Relaxed structures from a DFT study of these cases:
- the reaction MoCl5 → MoCl4* + Cl* at a full inhibitor layer of (dimethylamino)trimethylsilane (bound by SiMe3(NMe2) + H* → SiC3H9* + C2H7N; 3.4 per nm²), less one molecule per cell, on amorphous TiO2 with 4.1 OH per nm²
- the reaction O-[C3H9Si]* + MoCl5 → O-MoCl4* + [C3H9Si]Cl at a full inhibitor layer of (dimethylamino)trimethylsilane (bound by SiMe3(NMe2) + H* → SiC3H9* + C2H7N; 3.4 per nm²), less one molecule per cell, on amorphous TiO2 with 4.1 OH per nm²
- MoCl5 adsorbed on a full inhibitor layer of (dimethylamino)trimethylsilane (bound by SiMe3(NMe2) + H* → SiC3H9* + C2H7N; 3.4 per nm²), less one molecule per cell, on amorphous TiO2 with 4.1 OH per nm²
- the reaction O-H* + MoCl5 → O-MoCl4* + HCl at a full inhibitor layer of (dimethylamino)trimethylsilane (bound by SiMe3(NMe2) + H* → SiC3H9* + C2H7N; 3.4 per nm²), less one molecule per cell, on amorphous TiO2 with 4.1 OH per nm²
- the reaction MoCl5 → MoCl4* + Cl* at a full inhibitor layer of (dimethylamino)trimethylsilane (bound by SiMe3(NMe2) + H* → SiC3H9* + C2H7N; 3.4 per nm²) on amorphous TiO2 with 4.1 OH per nm²
- MoCl5 adsorbed on a full inhibitor layer of (dimethylamino)trimethylsilane (bound by SiMe3(NMe2) + H* → SiC3H9* + C2H7N; 3.4 per nm²) on amorphous TiO2 with 4.1 OH per nm²
- the reaction O-[C3H9Si]* + MoCl5 → O-MoCl4* + [C3H9Si]Cl at a full inhibitor layer of (dimethylamino)trimethylsilane (bound by SiMe3(NMe2) + H* → SiC3H9* + C2H7N; 3.4 per nm²) on amorphous TiO2 with 4.1 OH per nm²

They can include metastable forms and reference structures, such as a clean host or a free molecule. Learned potentials proposed many of the starting structures, and made any amorphous part.

A slab (C12Cl5H38MoO75Si4Ti36, net moment 1 μB), relaxed in r2SCAN+rVV10 with the first 47 atoms held:
171
Lattice="13 0 0 -6.5 11.2583 0 0 0 30" pbc="T T F"
O 7.145 3.862 6
O -3.152 5.491 6.403
O 4.19 3.112 6.476
O 3.922 0.177 6.751
Ti 8.773 4.061 6.781
O -2.293 8.465 6.923
O 9.6 2.466 7.042
Ti 5.65 3.967 7.07
Ti -2.344 6.75 7.475
Ti 3.905 1.723 7.724
O 5.365 5.664 7.66
Ti -2.189 10.043 7.885
O -0.652 6.258 7.987
Ti 9.406 1.253 8.396
O 8.118 4.448 8.43
O 4.618 8.38 8.356
O 4.009 11.092 8.418
O 5.609 2.754 8.466
O 7.615 0.843 8.588
O 2.293 1.978 8.579
O -0.467 9.516 8.633
O -3.709 9.711 8.83
Ti 5.281 6.845 9.042
O 4.681 0.531 9.054
O -3.212 6.684 9.059
O 7.301 7.459 9.077
O 1.489 4.777 9.332
O 6.505 10.214 9.357
Ti 4.756 9.804 9.48
Ti 6.247 1.338 9.596
Ti 8.244 5.801 9.605
Ti 0.101 5.889 9.558
Ti -5.105 9.102 9.731
O 9.809 2.031 9.945
O 3.756 6.204 9.909
Ti 1.299 1.832 10.098
Ti 0.307 9.35 10.187
O 2.165 9.78 10.227
O -0.526 1.768 10.281
O 6.402 5.481 10.282
O 0.693 7.411 10.531
Ti 2.87 4.807 10.566
O -1.097 5.112 10.661
O 4.293 3.589 10.766
O 5.373 8.192 10.752
O -0.17 11.157 10.923
O 1.778 0.325 10.963
O 6.785 2.581 11.075
O 8.902 5.032 11.146
Ti 10.976 1.409 11.205
O -1.38 8.964 11.226
O 1.81 3.077 11.338
O 4.435 10.676 11.291
Ti 5.806 4.247 11.444
O -4.357 8.807 11.445
Ti -2.456 4.936 11.835
Ti 2.684 10.11 11.95
O 8.874 0.706 12.082
O 10.745 3.057 12.11
O 1.927 5.506 12.091
Ti 1.482 7.287 12.31
Ti 5.065 7.477 12.33
Ti -2.753 8.58 12.323
O 4.653 5.581 12.447
O 3.114 8.072 12.365
O 0.934 9.352 12.428
O -2.444 6.75 12.536
Ti 7.568 1.825 12.644
Ti 2.153 0.047 12.699
Ti -0.697 10.487 12.653
O -2.654 10.681 12.701
O 6.839 6.987 12.854
O 11.817 1.165 13.137
Ti 1.78 3.35 13.191
O 6.238 3.877 13.34
O 6.417 0.7 13.512
O -5.678 10.296 13.478
O 2.058 1.6 13.583
O 5.378 8.838 13.576
O 8.499 2.787 13.839
O -2.289 4.718 13.796
Ti -1.553 2.97 13.92
O 0.175 3.639 13.924
O 0.539 6.933 13.93
Ti 7.35 8.349 13.868
O -1.258 9.1 13.862
Ti 5.38 10.746 13.896
O 3.439 10.399 13.956
H 0.258 6.012 14.054
O -3.795 8.154 14.054
O 3.193 3.976 14.178
Ti 4.751 4.807 14.208
Ti -2.995 6.401 14.424
Ti 7.595 3.958 14.979
O 8.446 5.533 14.993
O 4.55 6.462 15.004
Ti -0.519 8.331 15.302
O 1.255 9.054 15.389
H 4.246 1.528 15.516
O 10.852 2.441 15.522
O -1.68 6.822 15.51
O 6.86 8.047 15.619
Ti 2.722 9.976 15.588
O 5.717 10.983 15.612
O 5.773 4.136 15.769
H -4.06 10.883 15.752
H 0.943 2.282 16.079
H 5.833 1.093 16.171
Ti 5.277 7.551 16.213
C 4.867 1.544 16.416
O 8.967 0.243 16.469
O 8.166 3.115 16.47
H 2.702 3.983 16.62
O 3.925 8.855 16.631
Ti 9.54 1.974 16.724
O -1.112 9.208 16.727
H -4.577 9.453 16.664
C -4.571 10.541 16.655
Si 0.26 0.064 16.917
C 0.528 1.896 17.012
Si 5.062 3.27 17.08
H 4.394 0.895 17.156
H -0.367 2.465 17.258
C 3.41 4.044 17.445
H -3.951 10.866 17.497
H 3.672 8.852 17.639
H 1.268 2.074 17.796
H 3.495 5.08 17.773
H 1.249 7.534 17.818
H -0.242 6.568 17.858
Cl 5.722 6.619 18.13
H 2.981 3.501 18.293
H -1.914 5.02 18.26
C 0.297 7.39 18.339
Si -0.751 8.939 18.35
O 10.138 2.168 18.369
H 1.04 10.663 18.413
H 6.906 4.087 18.533
H 5.974 9.57 18.51
C 5.965 10.661 18.453
C 6.142 3.315 18.594
H 4.939 11.009 18.59
H 6.649 2.36 18.741
H 9.371 5.148 18.674
H -2.943 7.878 18.78
H 5.965 0.063 18.869
O 3.228 8.818 19.035
C 0.124 10.455 18.969
C -2.641 4.89 19.066
C -2.35 8.663 19.253
H -2.953 9.572 19.288
H 6.532 11.012 19.321
H 0.547 7.064 19.352
H 5.53 3.523 19.476
H -0.148 2.872 19.738
Si 10.384 3.145 19.724
H -2.397 5.61 19.851
H 0.387 10.351 20.024
H -2.151 8.362 20.285
C -0.965 2.694 20.439
H 8.055 3.215 20.566
Cl 3.224 6.113 20.638
H 12.049 1.644 20.739
Mo 3.398 8.455 20.689
C 9.014 2.847 20.933
H 8.916 1.784 21.159
H -0.77 3.295 21.332
Cl 5.608 8.134 21.268
Cl 3.649 10.607 21.567
Cl 1.356 8.41 21.781
H 9.23 3.365 21.872

A slab (C12H38O75Si4Ti36), relaxed in r2SCAN+rVV10 with the first 47 atoms held:
165
Lattice="13 0 0 -6.5 11.2583 0 0 0 30" pbc="T T F"
O 7.145 3.862 6
O -3.152 5.491 6.403
O 4.19 3.112 6.476
O 3.922 0.177 6.751
Ti 8.773 4.061 6.781
O -2.293 8.465 6.923
O 9.6 2.466 7.042
Ti 5.65 3.967 7.07
Ti -2.344 6.75 7.475
Ti 3.905 1.723 7.724
O 5.365 5.664 7.66
Ti -2.189 10.043 7.885
O -0.652 6.258 7.987
Ti 9.406 1.253 8.396
O 8.118 4.448 8.43
O 4.618 8.38 8.356
O 4.009 11.092 8.418
O 5.609 2.754 8.466
O 7.615 0.843 8.588
O 2.293 1.978 8.579
O -0.467 9.516 8.633
O -3.709 9.711 8.83
Ti 5.281 6.845 9.042
O 4.681 0.531 9.054
O -3.212 6.684 9.059
O 7.301 7.459 9.077
O 1.489 4.777 9.332
O 6.505 10.214 9.357
Ti 4.756 9.804 9.48
Ti 6.247 1.338 9.596
Ti 8.244 5.801 9.605
Ti 0.101 5.889 9.558
Ti -5.105 9.102 9.731
O 9.809 2.031 9.945
O 3.756 6.204 9.909
Ti 1.299 1.832 10.098
Ti 0.307 9.35 10.187
O 2.165 9.78 10.227
O -0.526 1.768 10.281
O 6.402 5.481 10.282
O 0.693 7.411 10.531
Ti 2.87 4.807 10.566
O -1.097 5.112 10.661
O 4.293 3.589 10.766
O 5.373 8.192 10.752
O -0.17 11.157 10.923
O 1.778 0.325 10.963
O 6.78 2.583 11.078
Ti 10.977 1.408 11.203
O 8.902 5.043 11.152
O -1.375 8.966 11.248
O 1.811 3.074 11.342
O 4.435 10.678 11.289
Ti 5.804 4.252 11.447
O -4.349 8.8 11.431
Ti -2.454 4.943 11.835
Ti 2.686 10.108 11.956
O 8.876 0.709 12.074
O 10.749 3.062 12.103
O 1.918 5.512 12.088
Ti 1.485 7.287 12.307
Ti 5.068 7.48 12.335
Ti -2.771 8.585 12.33
O 4.629 5.579 12.418
O 3.112 8.078 12.361
O 0.934 9.359 12.436
O -2.433 6.757 12.544
Ti 7.57 1.821 12.634
Ti 2.136 0.025 12.704
Ti -0.701 10.487 12.653
O -2.665 10.667 12.717
O 6.807 6.957 12.922
O 11.832 1.169 13.119
Ti 1.787 3.325 13.199
O 6.237 3.913 13.349
O 6.411 0.706 13.508
O -5.666 10.273 13.511
O 2.054 1.579 13.594
O 5.387 8.854 13.556
O 8.495 2.809 13.815
O -2.267 4.725 13.794
Ti -1.543 2.973 13.902
O 0.184 3.627 13.943
O 0.518 6.934 13.921
O -1.248 9.117 13.897
O 3.445 10.425 13.946
Ti 5.375 10.75 13.889
H 0.236 6.013 14.036
Ti 7.307 8.316 13.967
O -3.81 8.144 14.06
O 3.189 3.958 14.182
Ti 4.716 4.86 14.193
Ti -2.978 6.411 14.425
Ti 7.581 3.981 14.94
O 8.478 5.525 15.003
O 4.426 6.48 14.951
Ti -0.484 8.322 15.294
O 1.27 9.002 15.415
O 10.835 2.444 15.499
O -1.663 6.824 15.527
H 4.355 1.538 15.637
Ti 2.747 9.956 15.597
O 5.739 11.043 15.596
O 6.799 8.005 15.682
H -4.034 11.015 15.714
O 5.77 4.225 15.774
H 0.916 2.327 16.162
Ti 5.128 7.568 16.239
H 5.922 1.167 16.367
O 8.117 3.081 16.431
O 8.997 0.25 16.506
O 3.962 8.912 16.464
H -4.522 9.502 16.504
C 4.946 1.621 16.555
H 2.676 3.873 16.614
C -4.533 10.588 16.586
Ti 9.52 1.981 16.682
O -1.051 9.168 16.787
Si 0.283 0.062 16.884
C 0.506 1.894 17.077
Si 5.083 3.396 17.092
H 4.447 1.018 17.317
H -0.416 2.416 17.321
C 3.385 4.104 17.408
H 3.414 5.186 17.54
H -3.916 10.852 17.45
H -2.455 5.322 17.834
O 5.311 6.747 17.848
H 1.227 2.074 17.879
H -0.314 6.566 18.217
H 1.185 7.509 18.18
O 10.149 2.281 18.338
H 2.998 3.67 18.335
H 8.874 5.128 18.365
Si -0.784 9.002 18.408
H 6.015 9.49 18.386
C 6.005 10.581 18.407
H 1.13 10.585 18.493
H 4.973 10.914 18.534
H 6.952 2.894 18.643
C 6.115 3.591 18.628
H 4.779 6.918 18.629
H 6.503 4.608 18.707
C 9.913 5.109 18.702
C 0.201 7.427 18.653
H -3.107 8.217 18.754
H 6.128 0.133 18.932
C 0.191 10.462 19.038
H -0.196 3.862 19.227
C -2.432 8.899 19.277
H -2.915 9.877 19.323
H 6.573 10.897 19.287
H -2.948 5.925 19.415
H 5.49 3.4 19.507
Si 10.36 3.474 19.475
H 0.361 7.212 19.713
C -0.854 3.488 20.014
H 0.43 10.335 20.098
H -0.514 2.486 20.29
H -2.314 8.542 20.304
H 8.212 3.083 20.654
C 9.268 3.077 20.931
H -0.729 4.135 20.887
H 9.506 2.089 21.334
H 9.408 3.807 21.732

A slab (C12H38O75Si4Ti36), relaxed in r2SCAN+rVV10 with the first 47 atoms held:
165
Lattice="13 0 0 -6.5 11.2583 0 0 0 30" pbc="T T F"
O 7.145 3.862 6
O -3.152 5.491 6.403
O 4.19 3.112 6.476
O 3.922 0.177 6.751
Ti 8.773 4.061 6.781
O -2.293 8.465 6.923
O 9.6 2.466 7.042
Ti 5.65 3.967 7.07
Ti -2.344 6.75 7.475
Ti 3.905 1.723 7.724
O 5.365 5.664 7.66
Ti -2.189 10.043 7.885
O -0.652 6.258 7.987
Ti 9.406 1.253 8.396
O 8.118 4.448 8.43
O 4.618 8.38 8.356
O 4.009 11.092 8.418
O 5.609 2.754 8.466
O 7.615 0.843 8.588
O 2.293 1.978 8.579
O -0.467 9.516 8.633
O -3.709 9.711 8.83
Ti 5.281 6.845 9.042
O 4.681 0.531 9.054
O -3.212 6.684 9.059
O 7.301 7.459 9.077
O 1.489 4.777 9.332
O 6.505 10.214 9.357
Ti 4.756 9.804 9.48
Ti 6.247 1.338 9.596
Ti 8.244 5.801 9.605
Ti 0.101 5.889 9.558
Ti -5.105 9.102 9.731
O 9.809 2.031 9.945
O 3.756 6.204 9.909
Ti 1.299 1.832 10.098
Ti 0.307 9.35 10.187
O 2.165 9.78 10.227
O -0.526 1.768 10.281
O 6.402 5.481 10.282
O 0.693 7.411 10.531
Ti 2.87 4.807 10.566
O -1.097 5.112 10.661
O 4.293 3.589 10.766
O 5.373 8.192 10.752
O -0.17 11.157 10.923
O 1.778 0.325 10.963
O 6.782 2.58 11.077
O 8.896 5.036 11.15
Ti 10.976 1.407 11.201
O -1.378 8.972 11.245
O 1.809 3.078 11.34
O 4.434 10.677 11.292
Ti 5.805 4.25 11.445
O -4.349 8.794 11.428
Ti -2.46 4.938 11.829
Ti 2.684 10.113 11.955
O 8.87 0.712 12.069
O 10.746 3.06 12.1
O 1.921 5.51 12.093
Ti 1.488 7.29 12.305
Ti 5.072 7.481 12.339
Ti -2.773 8.588 12.329
O 4.638 5.58 12.416
O 3.114 8.078 12.361
O 0.934 9.357 12.435
O -2.442 6.756 12.533
Ti 7.565 1.822 12.639
Ti 2.137 0.04 12.706
Ti -0.703 10.484 12.652
O -2.668 10.672 12.714
O 6.811 6.972 12.923
O 11.826 1.174 13.12
Ti 1.784 3.351 13.194
O 6.247 3.911 13.342
O 6.405 0.707 13.507
O -5.671 10.286 13.501
O 2.052 1.602 13.583
O 5.382 8.86 13.568
O 8.497 2.79 13.836
O -2.292 4.717 13.783
Ti -1.544 2.975 13.903
O 0.178 3.64 13.939
O 0.531 6.938 13.928
O -1.259 9.122 13.897
O 3.434 10.437 13.944
Ti 5.369 10.757 13.891
H 0.238 6.019 14.038
Ti 7.308 8.333 13.969
O -3.806 8.154 14.061
O 3.191 3.976 14.181
Ti 4.729 4.857 14.194
Ti -2.983 6.41 14.408
Ti 7.595 3.987 14.943
O 4.456 6.493 14.928
O 8.464 5.545 14.991
Ti -0.495 8.308 15.289
O 1.224 9.046 15.421
O 10.862 2.457 15.516
O -1.65 6.785 15.494
Ti 2.712 9.991 15.589
O 5.748 11.075 15.591
H 2.466 0.278 15.67
O 6.808 8.052 15.692
H 4.651 1.39 15.757
O 5.786 4.212 15.769
H -4.324 9.823 16.041
Ti 5.119 7.612 16.208
H 0.632 2.478 16.388
O 3.937 8.945 16.436
C -4.449 10.842 16.404
O 8.966 0.295 16.477
H 6.227 1.202 16.528
O 8.155 3.135 16.453
H 2.743 3.551 16.628
C 5.211 1.574 16.678
Ti 9.535 2.004 16.691
O -1.147 9.037 16.809
Si 0.315 0.075 16.863
Si 5.178 3.379 17.124
C 0.366 1.887 17.268
H -3.831 10.937 17.303
C 3.421 3.951 17.381
H 3.343 5.04 17.368
H 4.756 0.967 17.463
H -0.573 2.269 17.663
H -3.32 6.858 17.736
O 5.234 6.77 17.811
H -4.023 8.468 17.874
H 1.144 2.045 18.021
H -0.358 6.364 18.189
H 6.354 9.284 18.211
C -3.289 7.787 18.309
Si -1.576 8.523 18.321
C 6.193 10.358 18.326
O 10.127 2.211 18.371
H 3.074 3.608 18.36
H 5.128 10.535 18.495
C 6.179 3.753 18.646
H 4.696 6.977 18.58
H 7.089 3.158 18.683
H 6.451 4.809 18.672
H 0.686 7.641 18.835
C -0.329 7.233 18.854
H -2.285 10.717 19.246
H 6.737 10.67 19.223
H -3.612 7.554 19.328
H -0.536 10.511 19.368
H 5.583 3.534 19.537
C -1.494 9.995 19.467
H -2.447 5.036 19.566
H 8.823 4.703 19.656
H -0.524 6.877 19.869
Si 10.163 2.639 19.969
H -0.38 2.914 20.134
C 9.792 4.458 20.095
H 12.148 1.249 20.49
H 7.888 1.809 20.498
H -1.61 9.689 20.51
C -1.129 2.296 20.632
H 9.095 0.538 20.711
C 8.897 1.602 20.862
H 9.784 4.792 21.137
H -1.084 2.512 21.703
H 8.908 1.796 21.937

A slab (C12H38O75Si4Ti36), relaxed in r2SCAN+rVV10 with the first 47 atoms held:
165
Lattice="13 0 0 -6.5 11.2583 0 0 0 30" pbc="T T F"
O 7.145 3.862 6
O -3.152 5.491 6.403
O 4.19 3.112 6.476
O 3.922 0.177 6.751
Ti 8.773 4.061 6.781
O -2.293 8.465 6.923
O 9.6 2.466 7.042
Ti 5.65 3.967 7.07
Ti -2.344 6.75 7.475
Ti 3.905 1.723 7.724
O 5.365 5.664 7.66
Ti -2.189 10.043 7.885
O -0.652 6.258 7.987
Ti 9.406 1.253 8.396
O 8.118 4.448 8.43
O 4.618 8.38 8.356
O 4.009 11.092 8.418
O 5.609 2.754 8.466
O 7.615 0.843 8.588
O 2.293 1.978 8.579
O -0.467 9.516 8.633
O -3.709 9.711 8.83
Ti 5.281 6.845 9.042
O 4.681 0.531 9.054
O -3.212 6.684 9.059
O 7.301 7.459 9.077
O 1.489 4.777 9.332
O 6.505 10.214 9.357
Ti 4.756 9.804 9.48
Ti 6.247 1.338 9.596
Ti 8.244 5.801 9.605
Ti 0.101 5.889 9.558
Ti -5.105 9.102 9.731
O 9.809 2.031 9.945
O 3.756 6.204 9.909
Ti 1.299 1.832 10.098
Ti 0.307 9.35 10.187
O 2.165 9.78 10.227
O -0.526 1.768 10.281
O 6.402 5.481 10.282
O 0.693 7.411 10.531
Ti 2.87 4.807 10.566
O -1.097 5.112 10.661
O 4.293 3.589 10.766
O 5.373 8.192 10.752
O -0.17 11.157 10.923
O 1.778 0.325 10.963
O 6.775 2.583 11.078
Ti 10.976 1.41 11.203
O 8.905 5.044 11.151
O 1.801 3.078 11.349
O -1.374 8.968 11.257
O 4.43 10.689 11.265
Ti 5.794 4.254 11.44
O -4.375 8.802 11.449
Ti -2.451 4.938 11.834
Ti 2.704 10.11 11.949
O 8.9 0.711 12.083
O 10.766 3.055 12.12
O 1.904 5.517 12.074
O 4.59 5.603 12.347
Ti 1.497 7.295 12.296
Ti 5.06 7.504 12.341
O 3.118 8.097 12.345
Ti -2.782 8.588 12.323
O 0.938 9.35 12.42
O -2.423 6.76 12.526
Ti 7.571 1.804 12.612
Ti 2.156 0.047 12.723
Ti -0.687 10.467 12.671
O -2.66 10.641 12.733
O 6.782 6.942 12.931
O 11.842 1.167 13.169
Ti 1.773 3.344 13.209
O 6.138 3.949 13.353
O 6.417 0.696 13.515
O 5.446 8.933 13.487
O 2.128 1.612 13.592
O -5.61 10.338 13.633
O 8.44 2.913 13.708
O -2.241 4.735 13.785
Ti -1.564 2.972 13.934
O 0.564 6.87 13.927
Ti 7.32 8.328 13.934
O 3.486 10.451 13.944
O 0.172 3.598 13.977
H 0.244 5.957 14.003
O -3.796 8.148 14.042
O -1.196 9.119 13.951
Ti 5.407 10.782 13.979
Ti 4.638 4.97 14.136
O 3.125 4.048 14.213
Ti -2.95 6.418 14.411
O 4.327 6.663 14.746
Ti 7.499 4.079 14.847
O 8.512 5.542 15.006
O 1.381 9.019 15.241
Ti -0.341 8.247 15.259
O 10.738 2.502 15.532
O -1.64 6.83 15.497
O 6.785 7.979 15.616
Ti 2.78 10.022 15.594
H 4.193 1.973 15.659
O 5.733 4.571 15.738
H -2.29 10.934 15.711
O 5.593 11.008 15.735
H -3.489 9.653 15.761
Ti 5.087 7.578 16.143
H 1.316 1.556 16.346
O 7.87 3.046 16.28
H 5.76 1.522 16.357
C -2.977 10.401 16.369
O 8.947 0.322 16.5
O 3.964 8.928 16.471
C 4.817 2.034 16.555
Ti 9.346 2.089 16.66
H -3.71 11.115 16.739
H 3.045 5.346 16.752
O -0.682 8.927 16.888
H -0.041 2.396 17.098
H 2.553 3.699 17.095
Si 5.024 3.795 17.08
C 0.644 1.552 17.209
H -5.048 9.357 17.171
H 4.295 1.487 17.342
Si 6.202 11.203 17.29
C 3.286 4.467 17.35
O 5.188 6.711 17.738
Si -1.982 9.546 17.695
H -3.387 7.501 17.763
C 7.257 9.786 17.879
H 1.244 1.716 18.108
O 9.726 2.625 18.329
H 6.63 8.975 18.258
H 3.14 4.736 18.4
H 6.835 4.763 18.43
H 4.567 6.882 18.451
C -2.855 8.108 18.5
H 5.883 0.158 18.588
H 10.631 0.701 18.589
C 6.118 3.957 18.576
H 4.379 10.213 18.591
C 4.882 11.181 18.603
H -5.174 10.17 18.733
H 6.674 3.036 18.755
H -2.107 7.47 18.977
C -1.325 10.699 19.009
H -0.709 4.113 19.189
H 9.333 5.493 19.2
H -3.574 8.412 19.263
H 4.374 0.001 19.499
H 5.53 4.19 19.468
H 11.919 0 19.556
H -0.551 2.473 19.821
Si 10.077 3.215 19.835
H -0.801 10.127 19.779
C -1.073 3.422 19.953
C 9.245 4.86 20.085
H 8.184 4.744 20.31
H -0.796 3.827 20.93
H 9.709 5.395 20.919
H 9.935 1.017 20.997
H 8.377 1.847 20.991
C 9.455 1.992 21.098
H 9.641 2.357 22.111

A slab (C12Cl5H38MoO75Si4Ti36, net moment 1 μB), relaxed in r2SCAN+rVV10 with the first 47 atoms held:
171
Lattice="13 0 0 -6.5 11.2583 0 0 0 30" pbc="T T F"
O 7.145 3.862 6
O -3.152 5.491 6.403
O 4.19 3.112 6.476
O 3.922 0.177 6.751
Ti 8.773 4.061 6.781
O -2.293 8.465 6.923
O 9.6 2.466 7.042
Ti 5.65 3.967 7.07
Ti -2.344 6.75 7.475
Ti 3.905 1.723 7.724
O 5.365 5.664 7.66
Ti -2.189 10.043 7.885
O -0.652 6.258 7.987
Ti 9.406 1.253 8.396
O 8.118 4.448 8.43
O 4.618 8.38 8.356
O 4.009 11.092 8.418
O 5.609 2.754 8.466
O 7.615 0.843 8.588
O 2.293 1.978 8.579
O -0.467 9.516 8.633
O -3.709 9.711 8.83
Ti 5.281 6.845 9.042
O 4.681 0.531 9.054
O -3.212 6.684 9.059
O 7.301 7.459 9.077
O 1.489 4.777 9.332
O 6.505 10.214 9.357
Ti 4.756 9.804 9.48
Ti 6.247 1.338 9.596
Ti 8.244 5.801 9.605
Ti 0.101 5.889 9.558
Ti -5.105 9.102 9.731
O 9.809 2.031 9.945
O 3.756 6.204 9.909
Ti 1.299 1.832 10.098
Ti 0.307 9.35 10.187
O 2.165 9.78 10.227
O -0.526 1.768 10.281
O 6.402 5.481 10.282
O 0.693 7.411 10.531
Ti 2.87 4.807 10.566
O -1.097 5.112 10.661
O 4.293 3.589 10.766
O 5.373 8.192 10.752
O -0.17 11.157 10.923
O 1.778 0.325 10.963
O 6.787 2.579 11.066
O 8.895 5.029 11.145
Ti 10.978 1.427 11.211
O 1.811 3.08 11.339
O -1.362 8.972 11.279
O 4.427 10.69 11.294
Ti 5.81 4.245 11.44
O -4.346 8.832 11.428
Ti -2.461 4.944 11.832
Ti 2.689 10.153 11.957
O 8.851 0.732 12.062
O 10.747 3.075 12.11
O 1.946 5.522 12.093
Ti 1.533 7.304 12.244
Ti 5.091 7.48 12.348
O 3.137 8.097 12.349
Ti -2.791 8.599 12.338
O 4.671 5.57 12.423
O 0.94 9.346 12.437
O -2.479 6.768 12.521
Ti 2.134 0.005 12.705
Ti 7.551 1.852 12.657
Ti -0.683 10.464 12.665
O -2.655 10.639 12.768
O 6.83 7.002 12.924
O 11.813 1.187 13.139
Ti 1.798 3.319 13.197
O 6.273 3.868 13.325
O 6.398 0.71 13.496
O -5.682 10.289 13.519
O 2.044 1.569 13.576
O 5.373 8.869 13.578
O -2.284 4.747 13.79
O 0.459 6.92 13.814
O 8.522 2.772 13.863
Ti -1.525 3.003 13.922
O 0.196 3.672 13.918
Ti 5.344 10.771 13.923
H 0.339 5.977 14.021
Ti 7.281 8.343 14.017
O -1.211 9.083 13.977
O 3.408 10.474 13.964
O -3.824 8.189 14.053
O 3.204 3.948 14.173
Ti 4.754 4.813 14.198
Ti -3.031 6.431 14.388
O 8.414 5.582 14.948
O 4.488 6.448 14.901
Ti 7.617 3.984 14.953
Ti -0.337 8.138 15.193
O 1.113 9.271 15.361
O -1.735 6.884 15.489
H 2.409 0.187 15.629
O 10.939 2.542 15.56
Ti 2.685 10.088 15.637
O 5.755 11.112 15.605
O 6.778 8.021 15.732
O 5.803 4.134 15.763
H 4.81 1.205 15.853
Ti 5.066 7.586 16.214
H -4.363 9.768 16.16
O 3.959 8.98 16.283
H 6.48 1.161 16.435
C -4.472 10.817 16.436
O 9.07 0.42 16.489
H 0.661 2.495 16.483
O 8.233 3.229 16.478
Cl 1.616 6.396 16.525
C 5.462 1.455 16.696
H 2.858 3.451 16.65
Ti 9.625 2.119 16.768
Si 0.3 0.081 16.903
Si 5.303 3.257 17.145
C 0.375 1.881 17.34
O -0.557 8.302 17.272
H -3.825 10.997 17.299
H 5.156 0.837 17.545
C 3.528 3.664 17.482
H -3.017 7.982 17.538
H -0.556 2.279 17.737
H 3.403 4.709 17.768
O 5.051 6.807 17.845
H 1.141 2.017 18.109
Cl -0.963 5.353 18.222
H 8.33 8.05 18.168
H 6.233 9.271 18.196
H 3.204 3.061 18.336
Mo 0.391 7.249 18.297
C 6.127 10.349 18.333
C -3.645 7.742 18.396
O 10.154 2.331 18.459
H -3.639 6.658 18.525
H 4.343 6.97 18.484
H 5.066 10.56 18.496
C 6.302 3.74 18.638
H 6.6 4.788 18.573
Cl 1.906 9.088 18.627
H 7.197 3.132 18.756
H -2.309 10.739 19.027
H 6.661 10.614 19.25
H 5.682 3.629 19.532
H -3.958 10.89 19.659
C -2.978 10.442 19.837
Si -3.09 8.592 19.938
Cl 1.663 6.21 20.009
Si 10.195 2.427 20.119
H -0.405 3.007 20.26
H 8.57 4.307 20.272
H -2.753 4.884 20.323
H 9.449 0.082 20.427
H 8.078 1.183 20.432
H -0.634 1.254 20.375
Cl -1.048 8.039 20.364
C -1.04 2.221 20.676
C 9.568 4.098 20.66
C 9.11 1.062 20.77
H -2.582 10.85 20.769
C -4.006 8.017 21.442
H 7.94 8.3 21.358
H -3.957 6.932 21.537
H -0.982 2.285 21.766
H 9.52 4.136 21.753
H 9.103 1.05 21.863
H -3.607 8.465 22.354
